Relaxed structures from a DFT study of these cases:
- MoOF4 adsorbed on a full inhibitor layer of bis(dimethylamino)dimethylsilane (bound by SiMe2(NMe2)2 + H* → SiC4H12N* + C2H7N; 2.1 per nm²) on amorphous SiO2 with 4.1 OH per nm²
- the reaction O-H* + MoOF4 → O-MoOF3* + HF at a full inhibitor layer of bis(dimethylamino)dimethylsilane (bound by SiMe2(NMe2)2 + H* → SiC4H12N* + C2H7N; 2.1 per nm²) on amorphous SiO2 with 4.1 OH per nm²
- the reaction MoOF4 → MoOF3* + F* at a full inhibitor layer of bis(dimethylamino)dimethylsilane (bound by SiMe2(NMe2)2 + H* → SiC4H12N* + C2H7N; 2.1 per nm²) on amorphous SiO2 with 4.1 OH per nm²
- the reaction O-[C4H12NSi]* + MoOF4 → O-MoOF3* + [C4H12NSi]F at a full inhibitor layer of bis(dimethylamino)dimethylsilane (bound by SiMe2(NMe2)2 + H* → SiC4H12N* + C2H7N; 2.1 per nm²) on amorphous SiO2 with 4.1 OH per nm²
- the reaction O-H* + MoOF4 → O-MoOF3* + HF at a full inhibitor layer of bis(dimethylamino)dimethylsilane (bound by SiMe2(NMe2)2 + H* → SiC4H12N* + C2H7N; 2.1 per nm²), less one molecule per cell, on amorphous SiO2 with 4.1 OH per nm²
- the reaction O-[C4H12NSi]* + MoOF4 → O-MoOF3* + [C4H12NSi]F at a full inhibitor layer of bis(dimethylamino)dimethylsilane (bound by SiMe2(NMe2)2 + H* → SiC4H12N* + C2H7N; 2.1 per nm²), less one molecule per cell, on amorphous SiO2 with 4.1 OH per nm²
- the reaction MoOF4 → MoOF3* + F* at a full inhibitor layer of bis(dimethylamino)dimethylsilane (bound by SiMe2(NMe2)2 + H* → SiC4H12N* + C2H7N; 2.1 per nm²), less one molecule per cell, on amorphous SiO2 with 4.1 OH per nm²

They can include metastable forms and reference structures, such as a clean host or a free molecule. Learned potentials proposed many of the starting structures, and made any amorphous part.

A slab (C12F4H45MoN3O61Si32), relaxed in r2SCAN+rVV10 with the first 34 atoms held:
158
Lattice="12.0481 0 0 -0.1842 12.0409 0 0 0 30" pbc="T T F"
H 6.495 8.504 6
H 1.397 2.37 6.221
H 5.891 4.253 6.189
H 11.44 11.547 6.235
O 0.269 11.591 6.618
O 0.771 2.226 6.933
O 8.161 3.645 7.092
H 10.633 4.226 7.212
Si 6.606 3.958 7.436
Si 6.571 8.685 7.449
Si 0.771 0.764 7.654
O 7.192 10.182 7.744
H 2.94 4.14 7.884
Si 9.444 3.98 8.027
O 5.941 2.668 8.148
O 7.549 7.546 8.092
O 5.076 8.57 8.086
O 2.237 0.405 8.21
O 6.488 5.182 8.481
O 9.145 0.083 8.704
O 11.695 0.874 8.784
O 9.067 5.368 8.81
O 3.884 10.753 8.875
O 9.703 2.679 8.951
Si 7.654 6.183 8.968
Si 7.948 10.878 9.001
Si 3.326 0.06 9.346
Si 10.2 1.178 9.301
Si 4.285 9.267 9.312
O 8.806 9.659 9.647
O 2.968 8.441 9.835
O 6.863 11.426 10.101
O 5.329 9.28 10.562
O 2.308 11.819 10.685
Si 3.004 4.303 9.33
O 3.012 5.897 9.477
O 4.474 1.162 9.663
Si 5.359 2.519 9.664
O 4.369 3.743 9.988
O 1.784 3.611 10.145
O 7.298 6.478 10.509
Si 2.846 7.027 10.588
O 6.53 2.647 10.79
O 10.356 1.103 10.901
Si 9.196 9.487 11.217
O 1.412 6.789 11.311
O 10.673 10.035 11.479
O 11.738 3.272 11.585
O 4.132 7.046 11.594
Si 1.305 3.32 11.668
O 9.015 7.976 11.728
Si 7.113 11.503 11.707
O 9.05 3.182 11.771
Si 10.455 2.357 11.936
Si 4.985 8.403 11.923
O 7.968 0.877 11.992
Si 7.614 2.449 11.982
Si 7.682 7.078 11.95
Si 2.002 0.302 12.125
O 8.164 10.357 12.119
O 1.989 1.932 12.191
O 0.313 11.846 12.34
O 6.418 7.953 12.527
O 1.728 4.568 12.646
Si 1.181 6.104 12.774
Si 11.445 10.605 12.778
O 5.894 11.351 12.772
O 4.025 9.272 12.889
O 8.028 5.917 12.989
O 0.317 9.361 13.247
O 2.74 11.621 13.25
O 10.719 1.787 13.412
O 11.726 6.089 13.384
O 7.085 2.75 13.482
H 4.787 5.594 13.575
O 1.953 7.166 13.752
O 10.409 11.203 13.889
Si 3.349 10.29 13.955
H 5.141 3.963 14.135
Si 1.147 8.479 14.328
C 4.755 4.935 14.447
Si 5.879 11.394 14.415
Si 10.274 0.666 14.484
Si 8.522 5.764 14.528
H 7.872 10.329 14.508
O 8.687 0.884 14.705
O 9.228 4.327 14.71
H 3.701 4.819 14.714
H 2.651 1.844 14.824
Si 7.398 1.869 14.842
H 0.92 2.242 14.859
Si 11.271 6.513 14.915
O 9.689 6.861 14.858
O 2.28 9.491 14.877
O 6.134 0.855 14.967
O 7.071 10.438 15.04
O 4.506 10.777 14.956
O 0.041 7.878 15.34
H 8.847 3.785 15.428
C 1.814 2.133 15.473
O 7.26 6.018 15.491
H 4.953 8.033 15.737
O 11.059 0.905 15.851
H 2.049 3.125 15.884
Si 5.693 5.688 15.851
O 11.689 5.379 15.968
O 7.581 2.804 16.121
H 11.734 10.165 16.192
N 1.606 1.133 16.498
H 4.38 3.153 16.454
H 6.893 3.499 16.49
C 4.852 7.22 16.46
F 9.279 10.435 16.536
H 3.783 7.035 16.598
H 3.653 0.673 16.696
F 7.646 8.477 16.895
Si 0.109 0.445 16.988
N 5.872 4.475 17.125
C 0.099 10.641 17.081
H 1.143 10.34 17.165
F 7.667 0.055 17.327
C 2.772 0.873 17.318
H 10.046 3.263 17.383
C 4.796 3.524 17.39
H 5.261 7.583 17.404
Mo 7.655 10.252 17.42
H 10.418 8.274 17.493
F 5.809 10.181 17.528
H 9.146 4.755 17.565
Si 11.573 5.187 17.619
H 1.112 3.306 17.795
H 1.954 4.855 17.786
H 5.195 2.666 17.939
C 10.024 4.213 17.92
H 11.604 10.233 17.935
H 2.43 12.036 17.948
H 3.007 1.714 17.984
H 3.988 3.964 17.985
H 0.937 8.121 18
H 9.42 6.932 18.052
C 1.076 4.33 18.169
H 7.188 5.75 18.17
C 10.299 7.531 18.292
C 6.452 4.972 18.377
N 11.472 6.689 18.443
C 11.547 1.016 18.654
H 11.451 2.095 18.754
C 0.608 7.448 18.802
H 10.57 0.568 18.86
H 6.951 4.157 18.908
H 9.878 4.003 18.981
H 5.68 5.393 19.033
O 8.133 10.081 19
H 1.433 6.78 19.051
H 10.093 8.072 19.225
H 1.147 4.295 19.259
H 0.185 0.667 19.432
H 0.402 8.063 19.686

A slab (C12F4H45MoN3O61Si32), relaxed in r2SCAN+rVV10 with the first 34 atoms held:
158
Lattice="12.0481 0 0 -0.1842 12.0409 0 0 0 30" pbc="T T F"
H 6.495 8.504 6
H 1.397 2.37 6.221
H 5.891 4.253 6.189
H 11.44 11.547 6.236
O 0.269 11.591 6.618
O 0.771 2.226 6.933
O 8.161 3.645 7.092
H 10.633 4.226 7.212
Si 6.606 3.958 7.436
Si 6.571 8.685 7.449
Si 0.771 0.764 7.654
O 7.192 10.182 7.744
H 2.94 4.14 7.884
Si 9.444 3.98 8.027
O 5.941 2.668 8.148
O 7.549 7.546 8.092
O 5.076 8.57 8.086
O 2.237 0.405 8.21
O 6.488 5.182 8.481
O 9.145 0.083 8.704
O 11.695 0.874 8.784
O 9.067 5.368 8.81
O 3.884 10.753 8.875
O 9.703 2.679 8.951
Si 7.654 6.183 8.968
Si 7.948 10.878 9.001
Si 3.326 0.06 9.346
Si 10.2 1.178 9.301
Si 4.285 9.267 9.312
O 8.806 9.659 9.647
O 2.968 8.441 9.835
O 6.863 11.426 10.101
O 5.329 9.28 10.562
O 2.308 11.819 10.685
Si 3.007 4.294 9.335
O 3.008 5.891 9.47
O 4.473 1.163 9.661
Si 5.365 2.515 9.667
O 4.377 3.743 9.99
O 1.796 3.604 10.168
O 7.3 6.468 10.513
Si 2.853 7.023 10.579
O 6.537 2.63 10.797
O 10.353 1.1 10.903
Si 9.191 9.47 11.213
O 1.419 6.797 11.303
O 10.68 10.001 11.447
O 11.735 3.259 11.595
O 4.142 7.035 11.579
Si 1.301 3.313 11.688
O 9.008 7.961 11.738
Si 7.101 11.491 11.707
O 9.048 3.16 11.818
Si 4.982 8.399 11.915
O 7.973 0.857 12.013
Si 10.459 2.338 11.957
Si 7.606 2.425 12.003
Si 7.67 7.067 11.958
Si 2.006 0.296 12.132
O 8.158 10.344 12.107
O 1.985 1.929 12.227
O 0.31 11.843 12.32
O 6.411 7.95 12.525
O 1.698 4.577 12.663
Si 11.447 10.593 12.738
O 5.862 11.355 12.741
Si 1.163 6.119 12.758
O 4 9.257 12.865
O 7.979 5.904 13.013
O 0.344 9.369 13.21
O 11.688 6.148 13.322
O 2.735 11.61 13.261
O 10.754 1.764 13.433
O 7.051 2.718 13.5
H 4.782 5.943 13.699
O 1.922 7.157 13.771
O 10.368 11.168 13.819
Si 3.363 10.277 13.952
H 5.092 4.265 14.128
Si 1.142 8.501 14.32
H 7.886 10.202 14.338
Si 5.935 11.303 14.396
Si 10.28 0.618 14.465
C 4.727 5.221 14.514
Si 8.51 5.745 14.538
O 8.712 0.902 14.733
O 9.224 4.311 14.729
Si 7.383 1.827 14.849
H 3.67 5.106 14.763
O 9.659 6.874 14.822
Si 11.241 6.571 14.85
O 2.294 9.477 14.877
O 7.109 10.314 14.896
O 4.54 10.719 14.947
O 6.179 0.759 14.995
O -0.004 7.931 15.313
H 8.814 3.766 15.428
O 7.311 5.982 15.576
O 11.087 0.698 15.849
O 11.645 5.42 15.888
H 5.372 8.198 15.932
H 1.647 0.785 16.041
Si 5.728 5.788 15.962
O 7.533 2.773 16.138
H 10.223 9.547 16.174
H 4.162 3.337 16.336
H 1.713 3.271 16.395
H 6.81 3.441 16.461
H 2.391 6.225 16.528
H 2.653 11.586 16.472
C 5.216 7.416 16.681
C 1.935 0.064 16.806
H 0.099 2.71 16.783
H 8.917 10.576 16.779
H 4.174 7.454 16.998
C 9.938 10.233 16.972
N 0.682 11.144 17.025
C 0.92 3.332 17.145
N 5.766 4.455 17.122
Si 11.094 11.681 17.119
C 4.586 3.604 17.303
Si 0.401 5.092 17.281
C 1.796 6.296 17.444
H 9.567 4.586 17.53
H 1.448 7.326 17.517
H 5.844 7.673 17.538
H 1.981 9.579 17.524
H 10.114 6.842 17.636
H 2.202 0.619 17.72
H 4.88 2.677 17.806
H 3.812 4.086 17.911
H 9.908 9.67 17.909
C 1.1 10.088 17.929
H 0.304 9.349 18.04
H 1.305 2.917 18.076
H 7.247 5.428 18.261
H 2.441 6.086 18.295
H 10.485 3.344 18.409
C 10.127 4.369 18.447
C 6.393 4.766 18.411
N 11.258 5.317 18.601
C 10.691 6.688 18.555
H 11.483 7.43 18.608
C 10.887 0.571 18.68
H 9.876 0.987 18.652
H 11.584 1.387 18.871
H 6.753 3.846 18.882
H 1.364 10.46 18.931
H 5.69 5.252 19.098
H 9.454 4.469 19.3
H 10.024 6.834 19.406
H 10.753 11.939 19.54
F 1.743 4.491 19.895
F 11.652 3.261 20.546
F 0.692 6.744 20.545
Mo 0.228 4.977 20.874
F 10.545 5.503 21.288
O 0.82 4.792 22.419

A slab (C12H45N3O60Si32), relaxed in r2SCAN+rVV10 with the first 34 atoms held:
152
Lattice="12.0481 0 0 -0.1842 12.0409 0 0 0 27.5" pbc="T T F"
H 6.495 8.504 6
H 1.397 2.37 6.221
H 5.891 4.253 6.189
H 11.44 11.547 6.235
O 0.269 11.591 6.618
O 0.771 2.226 6.933
O 8.161 3.645 7.092
H 10.633 4.226 7.212
Si 6.606 3.958 7.436
Si 6.571 8.685 7.449
Si 0.771 0.764 7.654
O 7.192 10.182 7.743
H 2.94 4.14 7.884
Si 9.444 3.98 8.027
O 5.941 2.668 8.148
O 7.549 7.546 8.092
O 5.076 8.57 8.086
O 2.237 0.405 8.21
O 6.488 5.182 8.481
O 9.145 0.083 8.704
O 11.695 0.874 8.784
O 9.067 5.368 8.81
O 3.884 10.753 8.875
O 9.703 2.679 8.951
Si 7.654 6.183 8.968
Si 7.948 10.878 9
Si 3.326 0.06 9.347
Si 10.2 1.178 9.301
Si 4.285 9.267 9.312
O 8.806 9.659 9.647
O 2.968 8.441 9.835
O 6.863 11.426 10.101
O 5.329 9.28 10.562
O 2.308 11.819 10.685
Si 3.006 4.294 9.334
O 3.012 5.89 9.465
O 4.473 1.162 9.66
Si 5.364 2.515 9.666
O 4.376 3.741 9.991
O 1.794 3.605 10.166
O 7.309 6.462 10.517
Si 2.853 7.022 10.574
O 6.536 2.628 10.795
O 10.347 1.098 10.904
Si 9.189 9.473 11.214
O 1.416 6.801 11.289
O 10.675 10.014 11.447
O 11.73 3.254 11.59
O 4.141 7.033 11.575
Si 1.296 3.316 11.686
O 9.012 7.964 11.74
Si 7.096 11.489 11.706
O 9.044 3.158 11.816
Si 4.983 8.395 11.915
O 7.968 0.854 12.019
Si 10.454 2.337 11.957
Si 7.603 2.423 12.001
Si 7.68 7.062 11.963
Si 2.004 0.299 12.131
O 8.151 10.34 12.109
O 1.985 1.933 12.226
O 0.305 11.852 12.321
O 6.412 7.939 12.525
O 1.68 4.585 12.656
Si 1.146 6.129 12.744
Si 11.438 10.604 12.74
O 5.851 11.349 12.733
O 4 9.251 12.867
O 8.007 5.908 13.023
O 0.33 9.379 13.217
O 11.665 6.184 13.286
O 2.73 11.607 13.258
O 10.743 1.769 13.437
O 7.043 2.719 13.495
H 4.898 5.78 13.468
O 1.911 7.164 13.757
O 10.357 11.18 13.818
Si 3.355 10.273 13.948
H 5.125 4.125 14.019
C 4.772 5.113 14.321
Si 1.129 8.502 14.319
H 7.865 10.19 14.315
Si 5.922 11.301 14.388
Si 10.263 0.627 14.468
H 3.699 5.052 14.515
Si 8.509 5.734 14.559
O 8.698 0.916 14.744
Si 7.362 1.83 14.846
O 9.2 4.289 14.757
Si 11.262 6.551 14.844
O 9.673 6.837 14.877
O 2.282 9.48 14.875
O 7.101 10.319 14.888
O 4.529 10.717 14.945
O 6.161 0.758 14.98
O -0.009 7.928 15.316
H 8.797 3.763 15.472
O 7.274 5.978 15.559
O 11.779 5.377 15.795
Si 5.663 5.755 15.805
H 5.419 8.18 15.769
O 11.059 0.698 15.861
H 1.595 0.787 16.045
O 7.476 2.767 16.146
H 4.107 3.299 16.147
H 10.221 9.527 16.136
H 6.748 3.434 16.432
H 3.924 7.447 16.351
C 5.013 7.385 16.4
H 2.606 11.594 16.479
H 1.574 3.239 16.712
H 8.893 10.542 16.713
C 1.892 0.077 16.817
C 9.911 10.207 16.93
H 12.001 2.641 16.982
N 5.631 4.469 17.017
C 4.463 3.594 17.134
H 2.354 6.063 17.149
N 0.643 11.159 17.056
Si 11.045 11.665 17.117
C 0.71 3.319 17.377
Si 0.137 5.074 17.372
H 5.321 7.605 17.425
H 1.929 9.572 17.518
H 2.167 0.646 17.719
H 4.739 2.684 17.675
H 3.641 4.073 17.678
H 8.998 4.493 17.721
H 1.245 7.281 17.749
C 1.518 6.23 17.834
H 9.55 6.916 17.889
H 9.861 9.636 17.861
C 1.064 10.093 17.943
H 0.261 9.364 18.067
H 6.969 5.538 18.245
H 10.18 3.309 18.294
C 6.138 4.839 18.341
H 1.016 2.976 18.366
N 10.838 5.303 18.412
C 9.783 4.308 18.468
H 9.736 0.889 18.634
C 10.317 6.642 18.629
H 11.117 7.381 18.57
C 10.762 0.513 18.689
H 11.419 1.351 18.918
H 6.502 3.95 18.866
H 1.873 6.046 18.851
H 1.355 10.456 18.942
H 5.357 5.306 18.955
H 9.305 4.314 19.456
H 10.624 11.857 19.53
H 9.863 6.72 19.624

A slab (C12H45N3O60Si32), relaxed in r2SCAN+rVV10 with the first 34 atoms held:
152
Lattice="12.0481 0 0 -0.1842 12.0409 0 0 0 27.5" pbc="T T F"
H 6.495 8.504 6
H 1.397 2.37 6.221
H 5.891 4.253 6.189
H 11.44 11.547 6.235
O 0.269 11.591 6.618
O 0.771 2.226 6.933
O 8.161 3.645 7.092
H 10.633 4.226 7.212
Si 6.606 3.958 7.436
Si 6.571 8.685 7.449
Si 0.771 0.764 7.654
O 7.192 10.182 7.743
H 2.94 4.14 7.884
Si 9.444 3.98 8.027
O 5.941 2.668 8.148
O 7.549 7.546 8.092
O 5.076 8.57 8.086
O 2.237 0.405 8.21
O 6.488 5.182 8.481
O 9.145 0.083 8.704
O 11.695 0.874 8.784
O 9.067 5.368 8.81
O 3.884 10.753 8.875
O 9.703 2.679 8.951
Si 7.654 6.183 8.968
Si 7.948 10.878 9
Si 3.326 0.06 9.347
Si 10.2 1.178 9.301
Si 4.285 9.267 9.312
O 8.806 9.659 9.647
O 2.968 8.441 9.835
O 6.863 11.426 10.101
O 5.329 9.28 10.562
O 2.308 11.819 10.685
Si 3.012 4.299 9.334
O 3.01 5.894 9.473
O 4.47 1.165 9.66
Si 5.363 2.515 9.666
O 4.381 3.747 9.988
O 1.803 3.612 10.171
O 7.302 6.464 10.515
Si 2.852 7.027 10.582
O 6.53 2.624 10.799
O 10.348 1.091 10.902
Si 9.183 9.467 11.216
O 1.414 6.811 11.3
O 10.675 9.988 11.46
O 11.725 3.272 11.558
O 4.132 7.038 11.592
Si 1.29 3.322 11.683
Si 7.096 11.499 11.705
O 9.046 3.166 11.762
O 8.998 7.959 11.751
Si 10.454 2.35 11.929
Si 4.977 8.402 11.921
O 7.963 0.865 12.039
Si 7.609 2.439 11.997
Si 7.663 7.061 11.963
Si 1.996 0.297 12.13
O 8.153 10.349 12.103
O 1.964 1.933 12.226
O 0.3 11.84 12.313
O 6.407 7.946 12.526
O 1.656 4.589 12.668
Si 11.428 10.602 12.748
O 5.845 11.358 12.721
Si 1.139 6.139 12.752
O 4.002 9.263 12.876
O 7.957 5.89 13.017
O 11.656 6.2 13.302
O 0.311 9.385 13.262
O 2.718 11.609 13.262
O 10.759 1.796 13.409
O 7.098 2.786 13.496
H 4.946 5.47 13.65
O 1.898 7.166 13.778
O 10.338 11.197 13.807
Si 3.367 10.289 13.959
Si 1.13 8.51 14.347
H 7.912 10.286 14.315
Si 5.939 11.343 14.378
Si 10.291 0.656 14.451
H 4.893 3.949 14.534
O 9.338 4.2 14.512
Si 8.548 5.625 14.5
C 4.714 5.023 14.621
O 8.744 0.968 14.776
H 3.648 5.181 14.798
Si 11.225 6.58 14.847
O 6.213 0.802 14.947
Si 7.405 1.894 14.85
O 9.625 6.801 14.878
O 2.298 9.48 14.887
O 7.128 10.366 14.869
O 4.544 10.763 14.94
H 10.143 4.158 15.045
H 5.843 8.127 15.1
O -0.014 7.915 15.344
H 2.044 3.509 15.583
O 7.364 5.573 15.582
O 11.173 0.736 15.789
O 11.6 5.343 15.811
Si 5.738 5.82 15.945
C 5.5 7.653 16.021
H 0.601 2.615 16.084
H 7.494 3.732 16.122
H 1.827 0.609 16.169
O 7.351 2.778 16.189
H 4.444 7.901 16.157
C 1.369 3.314 16.422
H 2.432 6.397 16.435
H 10.016 9.72 16.391
H 2.652 11.302 16.704
H 4.285 3.485 16.751
H 6.058 8.123 16.834
H 8.817 10.921 16.878
Si 0.578 4.873 17.029
C 1.786 11.916 16.962
C 9.794 10.497 17.126
N 0.606 11.074 17.096
Si 11.1 11.819 17.143
H 1.948 2.821 17.204
C 1.857 6.185 17.341
H 9.779 5.024 17.467
N 5.446 5.083 17.46
H 1.718 9.374 17.596
C 4.763 3.824 17.669
H 1.394 7.115 17.675
H 2.217 0.414 17.892
H 5.454 3.036 17.994
H -0.001 9.273 17.996
C 0.86 9.943 17.972
H 2.577 5.869 18.101
H 9.697 10.018 18.104
H 3.984 3.93 18.438
N 11.62 4.638 18.397
H 11.729 1.805 18.473
C 10.183 4.786 18.451
H 6.65 6.487 18.46
C 11.051 0.953 18.566
H 10.03 1.347 18.571
C 6.125 5.549 18.651
H 9.699 3.864 18.8
H 6.866 4.818 19.005
H 1.098 10.245 19.005
H 9.889 5.594 19.136
H 11.231 0.471 19.53
H 5.414 5.722 19.469
H 1.246 4.209 19.594
C 0.169 4.37 19.688
H 11.788 3.468 20.144
H 0.017 5.203 20.389

A slab (C12F4H45MoN3O61Si32), relaxed in r2SCAN+rVV10 with the first 34 atoms held:
158
Lattice="12.0481 0 0 -0.1842 12.0409 0 0 0 30" pbc="T T F"
H 6.495 8.504 6
H 1.397 2.37 6.221
H 5.891 4.253 6.189
H 11.44 11.547 6.235
O 0.269 11.591 6.618
O 0.771 2.226 6.933
O 8.161 3.645 7.092
H 10.633 4.226 7.212
Si 6.606 3.958 7.436
Si 6.571 8.685 7.449
Si 0.771 0.764 7.654
O 7.192 10.182 7.744
H 2.94 4.14 7.884
Si 9.444 3.98 8.027
O 5.941 2.668 8.148
O 7.549 7.546 8.092
O 5.076 8.57 8.086
O 2.237 0.405 8.21
O 6.488 5.182 8.481
O 9.145 0.083 8.704
O 11.695 0.874 8.784
O 9.067 5.368 8.81
O 3.884 10.753 8.875
O 9.703 2.679 8.951
Si 7.654 6.183 8.968
Si 7.948 10.878 9.001
Si 3.326 0.06 9.346
Si 10.2 1.178 9.301
Si 4.285 9.267 9.312
O 8.806 9.659 9.647
O 2.968 8.441 9.835
O 6.863 11.426 10.101
O 5.329 9.28 10.562
O 2.308 11.819 10.685
Si 3.004 4.295 9.334
O 3.002 5.891 9.465
O 4.475 1.163 9.663
Si 5.365 2.517 9.671
O 4.375 3.744 9.99
O 1.792 3.604 10.166
O 7.313 6.451 10.522
Si 2.845 7.022 10.576
O 6.53 2.637 10.817
O 10.336 1.089 10.906
Si 9.198 9.47 11.21
O 1.407 6.795 11.292
O 10.688 10.001 11.433
O 11.729 3.239 11.592
O 4.137 7.03 11.571
Si 1.295 3.312 11.685
O 9.009 7.963 11.736
Si 7.1 11.481 11.704
O 9.05 3.153 11.839
Si 4.973 8.396 11.91
O 7.949 0.854 12.038
Si 10.458 2.319 11.967
Si 7.605 2.426 12.019
Si 7.669 7.073 11.963
Si 2.003 0.299 12.13
O 8.171 10.349 12.104
O 1.984 1.932 12.225
O 0.304 11.849 12.315
O 6.407 7.959 12.516
O 1.67 4.579 12.659
Si 11.45 10.589 12.729
O 5.855 11.318 12.723
Si 1.139 6.123 12.75
O 3.984 9.259 12.843
O 7.978 5.946 13.062
O 0.345 9.365 13.195
O 11.662 6.162 13.316
O 2.73 11.615 13.256
O 10.746 1.761 13.452
O 7.094 2.723 13.54
H 4.932 5.822 13.513
O 1.909 7.155 13.756
O 10.366 11.156 13.808
Si 3.353 10.276 13.935
H 5.202 4.262 14.275
Si 1.14 8.502 14.311
H 7.906 10.19 14.33
C 4.77 5.254 14.429
Si 5.935 11.255 14.375
Si 10.307 0.594 14.488
H 3.691 5.135 14.546
Si 8.4 5.937 14.633
O 8.734 0.884 14.757
Si 7.383 1.759 14.839
Si 11.237 6.584 14.855
O 9.66 6.928 14.856
O 2.295 9.471 14.857
O 7.117 10.283 14.874
O 4.531 10.713 14.927
O 6.179 0.714 14.967
O 8.962 4.438 15.007
O -0.003 7.937 15.308
H 5.305 8.44 15.275
H 8.205 3.923 15.364
O 7.172 6.279 15.578
O 11.136 0.644 15.852
O 11.603 5.402 15.868
Si 5.543 6.109 15.884
H 1.739 0.746 15.957
H 9.819 3.819 16.081
O 7.38 2.712 16.162
C 5.027 7.859 16.152
H 10.266 9.513 16.246
H 1.745 3.293 16.31
H 4.172 3.651 16.295
H 2.49 6.186 16.32
H 3.961 7.985 16.335
H 2.774 11.589 16.427
C 2.018 0.019 16.721
F 9.994 3.151 16.79
H 0.202 2.692 16.903
H 9.013 10.588 16.891
N 0.794 11.05 16.868
H 5.574 8.301 16.989
C 10.028 10.216 17.046
C 1.027 3.362 17.132
Si 11.229 11.631 17.113
Si 0.45 5.114 17.245
C 1.882 6.3 17.221
C 4.437 3.967 17.303
N 5.272 5.147 17.279
H 1.54 7.333 17.27
H 2.136 9.536 17.41
F 8.594 0.918 17.605
H 2.213 0.567 17.658
H 10.762 7.194 17.74
H 4.935 3.127 17.798
C 1.222 10.006 17.785
H 3.509 4.153 17.855
H 0.453 9.237 17.872
Mo 8.041 2.656 17.982
H 1.532 3.004 18.03
F 8.095 4.506 17.981
H 10.023 9.665 17.991
H 2.533 6.13 18.082
H 11.434 1.572 18.623
N 11.465 5.397 18.581
C 5.523 5.683 18.603
H 6.254 6.491 18.561
C 11.326 0.495 18.738
C 10.746 6.649 18.686
O 6.658 2.351 18.849
H 1.443 10.388 18.796
H 9.694 6.47 18.944
H 4.605 6.07 19.069
H 10.385 0.318 19.259
H 5.925 4.908 19.265
H 0.089 0.15 19.387
F 9.284 2.647 19.351
H 11.176 7.307 19.457
H -0.057 3.699 19.694
C 11.521 4.673 19.83
H 10.51 4.496 20.213
H 0.03 5.224 20.602

A slab (C12F3H44MoN3O61Si32), relaxed in r2SCAN+rVV10 with the first 34 atoms held:
156
Lattice="12.0481 0 0 -0.1842 12.0409 0 0 0 30" pbc="T T F"
H 6.495 8.504 6
H 1.397 2.37 6.221
H 5.891 4.253 6.189
H 11.44 11.547 6.235
O 0.269 11.591 6.618
O 0.771 2.226 6.933
O 8.161 3.645 7.092
H 10.633 4.226 7.212
Si 6.606 3.958 7.436
Si 6.571 8.685 7.449
Si 0.771 0.764 7.654
O 7.192 10.182 7.744
H 2.94 4.14 7.884
Si 9.444 3.98 8.027
O 5.941 2.668 8.148
O 7.549 7.546 8.092
O 5.076 8.57 8.086
O 2.237 0.405 8.21
O 6.488 5.182 8.481
O 9.145 0.083 8.704
O 11.695 0.874 8.784
O 9.067 5.368 8.81
O 3.884 10.753 8.875
O 9.703 2.679 8.951
Si 7.654 6.183 8.968
Si 7.948 10.878 9.001
Si 3.326 0.06 9.346
Si 10.2 1.178 9.301
Si 4.285 9.267 9.312
O 8.806 9.659 9.647
O 2.968 8.441 9.835
O 6.863 11.426 10.101
O 5.329 9.28 10.562
O 2.308 11.819 10.685
Si 3.013 4.3 9.335
O 3.01 5.896 9.473
O 4.469 1.164 9.66
Si 5.36 2.515 9.657
O 4.383 3.746 9.99
O 1.806 3.61 10.17
O 7.302 6.471 10.509
Si 2.849 7.026 10.584
O 6.557 2.621 10.752
O 10.355 1.103 10.906
Si 9.183 9.483 11.22
O 1.41 6.8 11.303
O 10.657 10.042 11.488
O 11.744 3.272 11.577
O 4.134 7.034 11.591
Si 1.31 3.324 11.689
O 9.013 7.97 11.738
Si 7.091 11.502 11.705
O 9.057 3.17 11.775
Si 10.468 2.356 11.944
Si 4.991 8.39 11.919
O 7.962 0.868 12.041
Si 7.615 2.444 11.962
Si 7.688 7.056 11.954
Si 2.004 0.299 12.134
O 8.135 10.343 12.108
O 1.989 1.935 12.226
O 0.305 11.862 12.35
O 6.419 7.922 12.529
O 1.697 4.59 12.667
O 5.839 11.362 12.717
Si 1.158 6.133 12.767
Si 11.396 10.653 12.79
O 4.025 9.251 12.882
O 8.044 5.871 12.97
O 0.256 9.418 13.311
O 2.741 11.606 13.25
O 10.756 1.829 13.438
O 7.026 2.814 13.423
O 11.691 6.143 13.36
O 1.903 7.2 13.759
O 10.298 11.273 13.833
H 4.638 5.449 13.941
Si 3.377 10.284 13.952
Si 1.12 8.528 14.35
H 7.893 10.268 14.298
Si 5.932 11.354 14.373
Si 10.24 0.726 14.501
Si 8.546 5.693 14.501
H 4.955 3.843 14.59
O 9.247 4.234 14.652
O 8.695 1.119 14.791
Si 7.31 1.954 14.789
O 6.154 0.832 14.908
C 4.651 4.853 14.86
Si 11.25 6.561 14.894
O 9.658 6.832 14.867
O 2.301 9.489 14.875
O 7.147 10.426 14.885
O 4.552 10.748 14.943
H 3.624 4.818 15.229
H 9.976 4.173 15.286
O 7.276 5.896 15.447
O 0.01 7.908 15.363
H 5.029 7.906 15.491
H 1.607 0.831 15.92
O 11.061 0.774 15.876
O 11.604 5.373 15.921
O 7.066 3.017 15.992
Si 5.79 5.695 16.051
H 10.158 9.637 16.166
H 2.373 6.295 16.411
C 5.193 7.402 16.449
H 2.647 11.672 16.373
H 1.693 3.3 16.585
C 1.914 0.131 16.697
H 8.902 10.692 16.835
N 0.686 11.187 16.935
H 4.812 3.039 16.971
H 4.257 7.451 17.005
H 5.952 7.98 16.98
C 9.918 10.315 16.987
Si 11.103 11.738 17.122
H 0.135 2.734 17.172
C 1.811 6.352 17.346
F 9.742 3.097 17.417
C 0.952 3.425 17.381
Si 0.366 5.175 17.373
H 1.502 7.388 17.481
H 2.022 9.665 17.474
H 2.167 0.711 17.601
F 7.994 1.431 17.626
N 5.96 4.711 17.608
Mo 7.894 3.335 17.672
F 8.543 5.101 17.698
C 4.821 3.771 17.776
H 3.872 4.314 17.769
H 9.902 9.732 17.913
C 1.136 10.172 17.872
H 11.137 7.499 17.981
H 0.357 9.422 18.025
H 2.485 6.104 18.172
H 1.425 3.136 18.322
H 4.918 3.258 18.734
N 11.412 5.543 18.7
H 6.819 6.313 18.692
C 11.025 0.545 18.756
C 5.988 5.617 18.783
H 5.055 6.182 18.847
C 10.866 6.878 18.839
H 9.996 0.888 18.862
H 11.689 1.398 18.899
H 9.771 6.85 18.884
H 1.408 10.588 18.856
O 7.378 3.196 19.26
H 11.373 3.636 19.568
H 11.044 11.87 19.558
H 6.11 5.028 19.69
H 11.235 7.378 19.746
H 9.912 4.591 19.831
C 11.006 4.644 19.755
H 11.387 4.976 20.73
